Relaxed structures from a DFT study of an N vacancy near the interface of Si3N4 on the polar faces of Al0.25Ga0.75N

They can include metastable forms and reference structures, such as a clean host or a free molecule. Learned potentials proposed many of the starting structures, and made any amorphous part.

A periodic cell (Al20Ga55H21N145Si50, charge -2, net moment 1 μB), relaxed in HSE06:
291
Lattice="11.4786 0 0 -0.4415 11.4701 0 -0.3003 -0.2072 23.7841" pbc="T T T"
H 7.31 10.44 0.052
N 10.227 1.227 0.492
N 0.048 6.659 0.545
N 9.196 4.445 0.687
N 7.038 2.027 0.84
N 6.111 5.061 0.778
N 3.859 2.746 0.868
N 0.762 3.555 0.867
N 8.334 7.415 0.933
N 5.27 8.087 0.935
N 10.602 9.722 0.853
N 1.682 0.457 1.025
N 3.117 5.837 0.988
N 2.153 8.947 0.987
N 7.517 10.47 1.039
N 4.436 11.18 0.958
Ga 8.787 2.541 1.261
Ga 1.84 7.158 1.334
Ga 10.178 7.901 1.345
Al 9.298 10.998 1.343
Al 0.438 1.704 1.382
Ga 5.716 3.226 1.418
Ga 10.977 4.924 1.406
Ga 7.856 5.615 1.444
Al 0.922 10.19 1.435
Ga 6.62 0.338 1.531
Ga 3.406 0.928 1.503
Ga 2.597 4.134 1.472
Al 4.779 6.315 1.46
Ga 7.006 8.678 1.545
Ga 3.873 9.367 1.509
N 0.369 1.791 3.297
N 8.819 2.546 3.276
N 10.977 4.874 3.32
N 10.123 7.869 3.307
N 9.25 10.966 3.26
N 3.518 0.987 3.442
N 5.685 3.348 3.378
N 2.594 4.074 3.42
N 7.846 5.574 3.371
N 4.85 6.356 3.386
N 1.747 7.112 3.407
N 0.859 10.13 3.382
N 6.58 0.248 3.457
N 6.978 8.643 3.461
N 3.949 9.357 3.474
Ga 1.699 0.475 3.93
Al 3.054 5.855 3.915
Al 2.16 8.878 3.941
Ga 10.57 9.676 3.945
Ga 10.118 1.267 3.96
Ga 7.029 2.056 3.965
Ga 3.924 2.785 4.009
Ga 0.819 3.551 3.97
Ga 9.223 4.316 3.957
Al 6.107 5.085 3.978
Ga -0.008 6.634 3.996
Ga 8.354 7.368 3.976
Al 5.24 8.109 4.021
Ga 7.489 10.454 3.998
Ga 4.376 11.164 4.055
N 1.706 0.483 5.91
N 10.108 1.239 5.913
N 7.005 1.98 5.931
N 3.911 2.77 5.949
N 0.786 3.559 5.926
N 9.263 4.312 5.909
N 6.125 5.053 5.863
N 3.017 5.849 5.851
N 8.347 7.369 5.915
N 5.216 8.135 5.904
N 2.176 8.866 5.884
N 10.54 9.662 5.898
N 7.442 10.464 5.947
N -0.029 6.568 5.952
N 4.387 11.149 6.009
Al 6.564 0.225 6.54
Ga 8.778 2.512 6.527
Ga 5.681 3.275 6.544
Ga 2.579 4.066 6.523
Al 10.992 4.812 6.522
Ga 7.886 5.57 6.499
Ga 4.787 6.328 6.505
Al 1.734 7.108 6.463
Ga 10.121 7.885 6.533
Ga 6.993 8.652 6.508
Al 3.904 9.374 6.5
Ga 0.848 10.154 6.528
Ga 3.466 0.978 6.565
Ga 0.398 1.752 6.563
Ga 9.227 10.926 6.56
N 6.55 0.216 8.443
N 10.99 4.779 8.414
N 7.83 5.55 8.434
N 1.725 7.088 8.358
N 6.957 8.625 8.447
N 3.93 9.329 8.393
N 3.429 1.003 8.526
N 0.42 1.701 8.531
N 8.764 2.498 8.466
N 5.636 3.284 8.498
N 2.612 4.003 8.482
N 4.832 6.308 8.461
N 10.101 7.911 8.471
N 0.846 10.19 8.504
N 9.217 10.912 8.508
Ga 9.2 4.307 9.031
Ga -0.045 6.596 8.996
Ga 8.314 7.355 9.021
Al 5.229 8.083 8.999
Ga 4.317 11.132 9.049
Ga 10.095 1.23 9.114
Ga 6.984 1.998 9.096
Al 3.9 2.756 9.104
Ga 0.846 3.513 9.131
Al 6.108 5.032 9.051
Ga 3.025 5.814 9.07
Ga 2.155 8.854 9.071
Ga 7.432 10.403 9.093
Al 1.722 0.447 9.155
Ga 10.568 9.687 9.192
N 6.119 4.989 10.94
N -0.055 6.615 10.908
N 8.327 7.361 10.926
N 5.215 8.064 10.87
N 3.899 2.757 11
N 9.184 4.291 10.95
N 2.958 5.83 11.01
N 2.171 8.786 11.019
N 4.268 11.04 10.985
N 1.684 0.433 11.067
N 10.069 1.273 11.055
N 7.033 1.972 11.062
N 0.813 3.48 11.125
N 7.425 10.393 11.056
N 10.555 9.732 11.206
Ga 10.956 4.847 11.519
Ga 4.775 6.27 11.547
Al 3.924 9.245 11.54
Ga 6.46 0.156 11.59
Al 0.359 1.683 11.638
Al 8.785 2.555 11.573
Ga 5.662 3.222 11.631
Ga 7.85 5.598 11.584
Al 1.633 7.053 11.6
Ga 10.081 7.88 11.603
Ga 6.961 8.572 11.57
Ga 3.467 0.949 11.696
Ga 2.597 4.054 11.774
Ga 9.131 11.001 11.759
Ga 0.954 10.091 11.857
H 0.263 1.455 13.216
H 3.66 1.1 13.268
N 6.11 0.058 13.425
N 8.962 2.898 13.374
N 10.768 5.159 13.443
N 4.997 6.101 13.436
N 1.302 7.123 13.425
N 6.936 8.238 13.447
N 4.063 8.695 13.413
N 8.047 5.706 13.499
N 9.928 7.767 13.488
N 2.925 4.277 13.646
N 5.567 3.148 13.739
N 1.602 9.777 13.731
N 9.024 -0.034 13.811
H 4.194 9.617 13.85
H 6.529 3.435 13.947
H -0.039 4.501 13.864
Si 9.142 4.517 13.928
Si 8.332 7.36 14.003
Si -0.254 6.809 14.085
Si 5.415 7.625 14.057
Si 4.515 4.672 14.212
Si 2.396 8.233 14.183
H 0.433 2.59 14.282
H 9.326 10.935 14.354
Si 5.654 1.385 14.464
Si 6.955 11.185 14.494
Si 8.874 1.69 14.569
N 0.542 3.33 14.983
Si 2.141 3.893 15.109
Si 0.969 10.473 15.091
N 7.294 1.386 15.165
N 1.599 0.684 15.409
N 10.724 10.585 15.457
N 9.198 4.236 15.59
N 3.344 2.764 15.7
N 2.888 7.705 15.663
N 8.373 7.785 15.708
N 4.682 0.527 15.754
N 10.143 1.767 15.757
N -0.444 6.742 15.838
N 5.589 7.714 15.77
N 6.569 10.182 15.794
N 4.659 4.863 15.936
Si 10.628 3.399 16.028
Si -0.047 0.719 16.103
Si 3.047 1.202 16.142
H 9.018 5.008 16.215
N 1.865 5.194 16.242
Si 6.959 8.564 16.296
N 1.283 9.692 16.645
Si 9.735 7.515 16.703
Si 4.151 7.975 16.671
Si 5.233 10.888 16.742
H 6.383 2.122 16.921
Si 4.479 3.397 16.852
Si 3.368 5.472 16.99
Si 0.453 5.749 17.005
Si -0.34 10.077 17.062
N 4.121 9.636 17.309
N 11.047 4.19 17.463
N 5.663 2.428 17.579
H 6.789 6.026 17.71
N 10.181 8.881 17.685
N -0.106 0.212 17.807
N 2.627 1.405 17.797
N 9.38 6.39 17.937
N 3.944 6.745 17.938
Si 2.468 9.704 17.893
N 6.764 0.136 18.015
N 7.022 8.769 18.012
N 3.442 4.061 18.055
H 2.271 0.563 18.241
N 0.583 6.751 18.447
H 8.789 2.086 18.495
Si 7.918 5.956 18.656
Si 7.28 10.371 18.7
Si 2.647 2.776 18.814
N 9.697 2.164 18.942
Si 10.064 3.861 18.904
Si 5.88 1.339 18.989
Si 10.396 0.62 19.236
N 8.344 4.389 19.203
Si 10.554 6.511 19.223
Si 9.939 9.279 19.339
N 8.876 10.693 19.269
N 2.161 8.755 19.408
Si 4.232 6.267 19.627
Si 6.46 8.084 19.57
Si 1.433 10.305 19.723
N 4.963 0.014 19.817
N 1.254 2.999 19.851
N 10.909 4.968 19.932
Si 1.58 7.213 19.859
N 3.745 2.336 20.047
N 5.405 4.894 20.017
N 7.497 6.841 20.098
N 4.892 7.848 20.135
N 9.864 7.795 20.136
N -0.193 10.006 20.099
N 6.371 2.489 20.235
N 2.524 5.797 20.158
N 6.609 9.749 20.174
Si 7.084 4.058 20.301
Si 1.099 4.638 20.486
N 2.148 0.274 20.598
Si 4.873 3.382 20.637
Si 4.852 9.84 20.625
Si 3.774 0.771 20.718
H -0.489 10.647 20.84
N 10.976 0.927 21.022
Si 1.115 1.594 20.985
Si 8.686 7.376 21.306
N 0.643 7.361 21.409
H 0.185 8.266 21.363
Si 7.269 10.102 21.779
N 8.386 0.282 22.034
N 7.348 4.321 22.041
N 0.743 4.846 22.197
N 9.531 6.046 22.217
N 8.198 8.748 22.158
H 7.577 0.828 22.344
N 4.523 3.643 22.302
N 5.554 10.208 22.288
N 4.112 0.931 22.387
Si 9.822 1.264 22.387
N 1.673 2.328 22.444
N 10.11 3.045 22.402
H 5.471 6.142 22.387
Si -0.185 6.265 22.518
Si 8.96 4.42 22.693
H 3.08 9.889 22.665
Si 5.772 4.761 22.808
Si 3.437 2.413 22.937
Si 0.368 3.376 22.931
Si 4.138 10.865 23.019
H 10.289 9.501 23.616
H 7.984 7.366 23.707
H 4.972 7.932 23.7

A periodic cell (Al20Ga55H21N145Si50, charge -3), relaxed in HSE06:
291
Lattice="11.4786 0 0 -0.4415 11.4701 0 -0.3003 -0.2072 23.7841" pbc="T T T"
H 7.255 10.482 0.064
N 10.226 1.238 0.5
N 0.05 6.664 0.543
N 9.197 4.454 0.688
N 6.112 5.076 0.783
N 7.04 2.044 0.859
N 3.849 2.755 0.865
N 0.759 3.562 0.868
N 8.332 7.426 0.931
N 5.265 8.101 0.931
N 10.597 9.731 0.855
N 1.678 0.465 1.047
N 3.115 5.844 1.001
N 2.142 8.952 1.033
N 7.514 10.484 1.046
N 4.437 11.205 0.986
Ga 8.792 2.55 1.256
Ga 1.834 7.16 1.335
Ga 10.177 7.907 1.334
Al 9.29 11.009 1.336
Al 0.432 1.713 1.383
Ga 5.706 3.238 1.406
Ga 10.976 4.932 1.401
Ga 7.856 5.624 1.44
Al 0.912 10.2 1.445
Ga 6.614 0.352 1.533
Ga 3.409 0.936 1.5
Ga 2.594 4.136 1.466
Al 4.78 6.328 1.455
Ga 7.003 8.694 1.534
Ga 3.873 9.392 1.499
N 0.363 1.801 3.303
N 8.817 2.555 3.281
N 10.973 4.881 3.32
N 10.12 7.875 3.304
N 9.247 10.973 3.262
N 3.512 0.997 3.449
N 5.679 3.357 3.378
N 2.59 4.079 3.421
N 7.844 5.581 3.371
N 4.848 6.365 3.386
N 1.741 7.113 3.416
N 0.849 10.139 3.393
N 6.579 0.258 3.468
N 6.975 8.65 3.457
N 3.948 9.365 3.478
Ga 1.695 0.485 3.924
Al 3.052 5.86 3.908
Al 2.157 8.884 3.925
Ga 10.562 9.682 3.944
Ga 10.113 1.274 3.958
Ga 7.026 2.067 3.958
Ga 3.92 2.792 4.006
Ga 0.815 3.56 3.967
Ga 9.221 4.323 3.954
Al 6.104 5.092 3.972
Ga -0.014 6.64 3.994
Ga 8.349 7.376 3.969
Al 5.237 8.117 4.016
Ga 7.485 10.461 3.992
Ga 4.373 11.172 4.049
N 3.014 5.853 5.85
N 1.701 0.488 5.91
N 10.104 1.243 5.915
N 7.002 1.987 5.931
N 3.907 2.775 5.95
N 0.782 3.564 5.927
N 9.259 4.317 5.909
N 6.122 5.058 5.861
N 8.344 7.373 5.912
N 5.214 8.139 5.903
N 2.172 8.87 5.879
N 10.534 9.665 5.899
N 7.439 10.468 5.946
N -0.034 6.572 5.953
N 4.383 11.154 6.009
Al 6.561 0.23 6.533
Ga 8.774 2.517 6.524
Ga 5.677 3.28 6.54
Ga 2.576 4.07 6.52
Al 10.988 4.816 6.52
Ga 7.882 5.574 6.495
Ga 4.783 6.332 6.5
Al 1.73 7.113 6.455
Ga 10.116 7.888 6.531
Ga 6.99 8.656 6.504
Al 3.899 9.379 6.492
Ga 0.844 10.157 6.521
Ga 3.462 0.982 6.559
Ga 0.394 1.755 6.56
Ga 9.222 10.929 6.558
N 6.546 0.217 8.439
N 10.986 4.78 8.413
N 7.825 5.552 8.431
N 1.721 7.09 8.354
N 6.952 8.626 8.444
N 3.925 9.33 8.389
N 3.425 1.004 8.523
N 0.415 1.702 8.53
N 8.76 2.5 8.465
N 5.631 3.285 8.496
N 2.607 4.004 8.48
N 4.828 6.308 8.457
N 10.096 7.912 8.47
N 0.841 10.191 8.5
N 9.213 10.912 8.508
Ga 9.195 4.309 9.029
Al 6.103 5.032 9.05
Ga -0.049 6.598 8.993
Ga 8.309 7.356 9.019
Al 5.224 8.084 8.994
Ga 4.313 11.133 9.043
Ga 10.09 1.23 9.112
Ga 6.979 1.998 9.093
Al 3.896 2.757 9.101
Ga 0.841 3.513 9.129
Ga 3.02 5.815 9.066
Ga 2.151 8.856 9.068
Ga 7.427 10.403 9.092
Al 1.718 0.447 9.151
Ga 10.564 9.687 9.192
N 9.179 4.29 10.948
N 6.115 4.986 10.937
N -0.062 6.613 10.904
N 8.322 7.359 10.923
N 5.209 8.063 10.864
N 3.895 2.754 10.996
N 2.951 5.828 11.006
N 2.167 8.787 11.016
N 4.264 11.039 10.979
N 1.679 0.431 11.061
N 10.063 1.268 11.052
N 7.029 1.969 11.059
N 0.806 3.477 11.122
N 7.421 10.389 11.053
N 10.551 9.729 11.206
Ga 10.95 4.845 11.52
Ga 4.769 6.27 11.544
Al 3.921 9.244 11.538
Ga 6.456 0.153 11.591
Al 0.353 1.678 11.634
Al 8.781 2.552 11.57
Ga 5.658 3.218 11.633
Ga 7.844 5.597 11.586
Al 1.627 7.054 11.598
Ga 10.075 7.877 11.605
Ga 6.955 8.568 11.571
Ga 3.462 0.946 11.693
Ga 2.591 4.051 11.77
Ga 9.126 10.997 11.764
Ga 0.95 10.09 11.863
H 0.26 1.437 13.208
H 3.645 1.088 13.263
N 6.107 0.046 13.424
N 8.964 2.89 13.369
N 10.765 5.155 13.441
N 4.986 6.096 13.429
N 1.291 7.129 13.417
N 6.928 8.227 13.443
N 4.061 8.694 13.405
N 8.043 5.7 13.5
N 9.919 7.761 13.488
N 2.917 4.261 13.638
N 5.563 3.138 13.733
N 1.596 9.783 13.733
N 9.025 -0.049 13.807
H 4.191 9.613 13.849
H 6.523 3.428 13.946
H -0.043 4.495 13.865
Si 9.138 4.51 13.927
Si 8.323 7.357 14.013
Si -0.261 6.807 14.087
Si 5.406 7.618 14.063
Si 4.505 4.666 14.204
Si 2.389 8.237 14.178
H 0.425 2.568 14.28
H 9.327 10.922 14.354
Si 5.652 1.37 14.47
Si 6.952 11.166 14.495
Si 8.875 1.677 14.563
N 0.533 3.316 14.97
Si 2.136 3.869 15.104
Si 0.974 10.471 15.107
N 7.297 1.373 15.154
N 1.598 0.683 15.428
N 10.728 10.574 15.467
N 9.189 4.222 15.586
N 2.883 7.706 15.647
N 3.346 2.744 15.694
N 8.367 7.784 15.714
N 4.691 0.517 15.765
N 10.139 1.753 15.752
N -0.452 6.733 15.834
N 5.585 7.695 15.771
N 6.563 10.159 15.785
N 4.645 4.852 15.917
Si 10.621 3.385 16.024
Si -0.053 0.707 16.119
Si 3.055 1.189 16.163
H 9.009 4.99 16.218
N 1.851 5.168 16.231
Si 6.947 8.548 16.325
Si 9.734 7.516 16.708
Si 4.141 7.949 16.675
N 1.295 9.697 16.658
H 6.443 2.166 16.842
Si 4.496 3.387 16.836
Si 5.247 10.872 16.759
Si 3.352 5.439 16.981
Si 0.441 5.728 17.001
Si -0.33 10.071 17.081
N 4.131 9.617 17.31
N 5.744 2.473 17.523
N 11.032 4.175 17.456
H 6.781 6.032 17.715
N 10.187 8.875 17.692
N -0.119 0.206 17.816
N 2.679 1.387 17.824
N 9.374 6.39 17.933
N 3.907 6.71 17.915
Si 2.484 9.687 17.913
N 6.831 0.136 17.985
N 3.457 4.031 18.045
N 6.988 8.75 18.038
H 2.387 0.529 18.289
H 8.795 2.068 18.445
N 0.574 6.719 18.435
Si 7.908 5.983 18.663
Si 7.269 10.338 18.731
Si 2.663 2.762 18.843
Si 5.992 1.4 18.927
N 9.677 2.153 18.94
Si 10.046 3.853 18.905
Si 10.382 0.611 19.248
N 8.34 4.406 19.195
Si 10.549 6.496 19.219
N 8.875 10.665 19.298
N 2.137 8.704 19.374
Si 9.958 9.268 19.355
Si 4.236 6.181 19.602
Si 6.355 8.061 19.629
N 5.028 0.195 19.723
N 1.219 2.982 19.82
Si 1.593 7.166 19.84
Si 1.486 10.266 19.767
N 10.893 4.954 19.931
N 5.406 4.833 20.003
N 2.502 5.726 20.13
N 7.494 6.856 20.107
N 9.877 7.78 20.139
N -0.164 9.991 20.107
N 3.673 2.366 20.152
N 6.413 2.498 20.218
N 4.852 7.658 20.151
N 6.533 9.752 20.197
Si 7.077 4.086 20.292
Si 1.086 4.613 20.472
N 2.143 0.278 20.58
Si 3.784 0.736 20.722
Si 4.895 3.335 20.656
Si 4.78 10.123 20.665
H -0.465 10.654 20.824
N 10.977 0.928 21.014
Si 1.119 1.594 20.967
Si 8.681 7.382 21.299
H 0.214 8.251 21.342
N 0.661 7.34 21.399
Si 7.26 10.109 21.785
N 8.411 0.293 22.021
N 7.352 4.333 22.041
N 0.736 4.837 22.191
N 9.534 6.05 22.22
N 8.201 8.755 22.152
N 4.564 3.615 22.327
H 7.598 0.819 22.352
N 4.08 0.911 22.408
Si 9.826 1.269 22.371
N 1.658 2.324 22.441
N 10.107 3.046 22.405
H 5.456 6.136 22.374
N 5.631 10.333 22.366
Si -0.182 6.261 22.504
Si 8.961 4.427 22.688
Si 5.779 4.764 22.807
Si 3.431 2.407 22.924
Si 0.362 3.372 22.928
H 3.12 9.793 22.85
Si 4.137 10.848 23.023
H 10.286 9.512 23.617
H 7.983 7.378 23.703
H 4.962 7.945 23.694

A periodic cell (Al20Ga55H21N145Si50, charge +2, net moment 1 μB), relaxed in HSE06:
291
Lattice="11.4786 0 0 -0.4415 11.4701 0 -0.3003 -0.2072 23.7841" pbc="T T T"
H 7.314 10.4 0.127
N 6.548 1.605 0.373
N 10.344 1.237 0.512
N 0.107 6.687 0.518
N 9.256 4.511 0.664
N 6.132 4.983 0.739
N 2.196 8.934 0.849
N 3.837 2.729 0.855
N 0.801 3.588 0.877
N 3.155 5.829 0.926
N 8.361 7.382 0.921
N 5.323 8.048 0.922
N 10.645 9.712 0.86
N 4.451 11.132 0.946
N 1.728 0.442 1.012
N 7.594 10.428 1.096
Ga 8.863 2.541 1.267
Ga 5.721 3.105 1.33
Ga 10.194 7.897 1.347
Al 0.511 1.717 1.396
Ga 11.009 4.934 1.42
Ga 7.875 5.578 1.447
Ga 1.86 7.085 1.378
Al 9.366 11.015 1.376
Ga 3.44 0.892 1.521
Ga 2.625 4.135 1.483
Al 4.812 6.269 1.46
Ga 3.977 9.368 1.47
Al 0.914 10.218 1.454
Ga 7.066 8.636 1.579
Ga 6.689 0.216 1.705
N 0.418 1.78 3.304
N 8.852 2.536 3.311
N 5.74 3.292 3.294
N 11.011 4.874 3.326
N 10.147 7.858 3.302
N 9.301 10.957 3.287
N 3.55 0.97 3.449
N 2.632 4.076 3.421
N 7.867 5.559 3.364
N 4.872 6.33 3.37
N 1.784 7.128 3.367
N 3.956 9.334 3.416
N 0.919 10.09 3.355
N 6.627 0.235 3.549
N 7.001 8.627 3.479
Ga 1.733 0.461 3.948
Al 3.084 5.846 3.939
Ga 10.164 1.262 3.984
Ga 7.076 2.063 4.019
Ga 3.962 2.771 3.997
Ga 0.852 3.544 3.982
Ga 9.253 4.315 3.973
Al 6.132 5.049 3.953
Ga 0.015 6.632 4.004
Ga 8.378 7.346 3.991
Al 5.26 8.087 4.02
Al 2.196 8.867 4.004
Ga 10.611 9.656 3.959
Ga 7.555 10.42 4.05
Ga 4.385 11.142 4.079
N 6.126 5.038 5.842
N 1.719 0.467 5.915
N 10.127 1.234 5.929
N 3.927 2.763 5.936
N 0.799 3.554 5.933
N 9.276 4.314 5.918
N 3.02 5.855 5.857
N -0.007 6.572 5.949
N 8.359 7.363 5.922
N 5.217 8.133 5.898
N 2.193 8.859 5.906
N 10.567 9.654 5.905
N 7.016 1.979 5.957
N 7.463 10.451 5.976
N 4.395 11.13 6.017
Al 6.575 0.216 6.549
Ga 8.798 2.511 6.537
Ga 2.591 4.059 6.52
Al 11.006 4.814 6.526
Ga 7.887 5.563 6.496
Ga 4.797 6.324 6.506
Al 1.741 7.105 6.496
Ga 10.133 7.879 6.544
Ga 6.997 8.639 6.52
Al 3.916 9.365 6.534
Ga 3.477 0.974 6.568
Ga 0.413 1.745 6.574
Ga 5.687 3.273 6.556
Ga 0.86 10.151 6.562
Ga 9.25 10.921 6.574
N 6.536 0.213 8.448
N 10.987 4.793 8.418
N 7.816 5.557 8.429
N 1.716 7.099 8.386
N 3.915 9.329 8.423
N 3.422 1.003 8.532
N 0.418 1.696 8.544
N 8.759 2.502 8.474
N 5.626 3.288 8.504
N 2.605 4.005 8.479
N 4.822 6.317 8.467
N 10.096 7.913 8.484
N 6.938 8.624 8.457
N 0.846 10.193 8.538
N 9.215 10.913 8.517
Ga 9.19 4.317 9.012
Al 6.097 5.038 9.042
Ga -0.053 6.603 9.017
Ga 8.302 7.36 9.013
Al 5.214 8.091 9.019
Ga 10.087 1.232 9.116
Ga 6.974 1.995 9.085
Al 3.89 2.758 9.091
Ga 0.83 3.515 9.115
Ga 3.014 5.812 9.063
Ga 2.146 8.856 9.105
Ga 7.426 10.404 9.082
Ga 4.307 11.135 9.051
Al 1.718 0.454 9.174
Ga 10.556 9.691 9.197
N 9.154 4.316 10.931
N 6.089 5.008 10.933
N -0.07 6.634 10.944
N 8.297 7.384 10.924
N 5.171 8.094 10.908
N 3.873 2.759 10.996
N 2.93 5.827 11.01
N 7.405 10.4 11.042
N 4.232 11.046 11.001
N 1.678 0.449 11.123
N 10.039 1.286 11.057
N 6.998 1.966 11.057
N 0.77 3.486 11.109
N 2.14 8.793 11.085
N 10.528 9.75 11.22
Al 8.746 2.577 11.533
Ga 10.919 4.852 11.499
Ga 4.743 6.285 11.512
Ga 6.445 0.147 11.579
Al 0.317 1.701 11.642
Ga 5.647 3.235 11.597
Ga 7.822 5.617 11.552
Al 1.624 7.042 11.622
Ga 10.046 7.901 11.59
Ga 6.938 8.598 11.555
Al 3.885 9.268 11.571
Ga 3.473 0.971 11.669
Ga 2.542 4.041 11.718
Ga 9.094 11.02 11.759
Ga 0.898 10.105 11.858
H 0.196 1.485 13.22
H 3.889 1.19 13.321
N 8.846 2.955 13.328
N 6.023 -0.075 13.404
N 10.712 5.172 13.434
N 4.894 6.133 13.42
N 7.981 5.76 13.475
N 1.323 7.065 13.51
N 9.896 7.793 13.489
N 6.884 8.286 13.453
N 2.838 4.203 13.604
N 3.966 8.674 13.569
N 5.491 3.167 13.696
N 8.941 -0.016 13.785
N 1.494 9.745 13.833
H 6.45 3.423 13.949
H -0.108 4.503 13.852
Si 9.056 4.554 13.895
H 4.144 9.624 13.93
Si 8.286 7.393 13.984
Si 5.402 7.627 14.039
Si 4.434 4.639 14.081
Si -0.311 6.806 14.057
H 0.314 2.601 14.22
Si 2.296 8.277 14.191
Si 5.475 1.314 14.336
H 9.25 10.997 14.366
Si 8.733 1.72 14.48
Si 6.883 11.203 14.477
N 0.452 3.286 14.977
N 7.144 1.412 15.058
Si 2.065 3.807 15.067
Si 0.792 10.463 15.157
N 1.566 0.662 15.362
N 10.61 10.648 15.527
N 9.983 1.801 15.644
N 9.112 4.305 15.565
N 8.3 7.81 15.699
N 4.61 0.48 15.752
N 3.259 2.766 15.775
N 4.48 4.984 15.784
N 11.008 6.792 15.816
N 5.555 7.792 15.772
N 6.552 10.289 15.879
Si -0.145 0.812 15.973
Si 10.487 3.382 15.974
N 2.747 7.698 16.037
Si 2.999 1.149 16.13
N 1.777 5.148 16.182
H 8.944 5.091 16.173
Si 6.956 8.67 16.314
Si 3.222 5.932 16.461
H 6.446 2.43 16.642
Si 9.698 7.641 16.651
N 1.139 9.707 16.75
Si 4.378 3.57 16.781
Si 5.188 10.966 16.785
Si 0.317 5.643 16.895
Si 4.315 8.024 16.861
N 5.768 2.752 17.345
N 10.973 4.17 17.406
Si 1.607 8.289 17.448
Si -0.381 10.354 17.354
N 4.288 9.596 17.543
N 10.055 8.998 17.591
N -0.113 0.606 17.657
N 2.696 1.217 17.801
H 6.838 6.136 17.768
N 9.431 6.511 17.934
N 4.013 6.593 17.882
N 6.998 8.932 18.052
N 6.452 0.24 18.198
H 2.164 0.471 18.226
N 3.479 3.965 18.198
N 0.687 6.906 18.215
Si 7.987 6.071 18.691
Si 5.911 1.788 18.761
Si 7.225 10.577 18.756
Si 2.772 2.525 18.875
Si 10.094 3.904 18.902
N 9.827 2.241 19.145
Si 3.994 5.335 19.131
N 2.28 8.536 19.062
N 8.426 4.52 19.25
Si 10.638 6.672 19.15
Si 3.783 9.304 19.172
Si 9.864 9.41 19.242
N 8.828 10.868 19.18
Si 10.604 0.605 19.257
N -0.273 10.414 19.304
Si 6.557 8.252 19.591
N 4.268 1.936 19.741
H 9 2.178 19.734
N -0.401 5.114 19.767
H 0.597 10.54 19.826
N 1.49 2.99 19.935
Si 1.747 7.16 19.932
N 5.427 4.704 19.961
N 2.522 5.667 20.067
N 7.547 6.991 20.132
N 10.022 7.954 20.141
N 4.905 8.312 20.121
N 6.64 2.472 20.183
N 4.005 10.607 20.233
Si 7.163 4.118 20.296
N 6.815 9.883 20.317
N 2.087 0.398 20.38
Si 1.142 4.595 20.454
Si 3.65 0.517 20.723
Si 5.069 3.14 20.69
Si 1.145 1.561 21.028
Si 5.233 9.814 21.025
N 11.038 0.923 21.124
Si 8.828 7.481 21.316
H 0.355 8.311 21.327
N 0.82 7.411 21.407
Si 7.581 10.255 21.865
N 7.376 4.386 22.023
N 8.523 0.408 22.114
N 9.621 6.095 22.146
N 0.791 4.862 22.151
N 8.399 8.843 22.21
N 4.08 0.906 22.326
N 4.564 3.53 22.255
H 5.375 6.088 22.328
Si 9.977 1.312 22.445
N 10.173 3.11 22.412
N 1.684 2.333 22.487
Si -0.11 6.275 22.511
N 5.787 10.439 22.48
H 7.745 0.884 22.578
Si 9.017 4.464 22.689
Si 5.772 4.742 22.782
Si 3.381 2.39 22.939
Si 0.407 3.413 22.946
Si 5.276 0.204 23.316
H 1.92 8.733 23.614
H 10.293 9.513 23.622
H 8.008 7.321 23.698
H 5.062 7.858 23.689
